Relaxed crystal structures

Fe11Co12B6 (Fm-3m), relaxed in r2SCAN:
{"group": "Fm-3m", "cell": {"a": 10.505}, "sites": [["Fe", "4a", 0, 0, 0], ["Fe", "8c", 0.25, 0.25, 0.25], ["Fe", "32f", 0.3821, 0.3821, 0.3821], ["Co", "48h", 0, 0.1711, 0.1711], ["B", "24e", 0.2695, 0, 0]]}
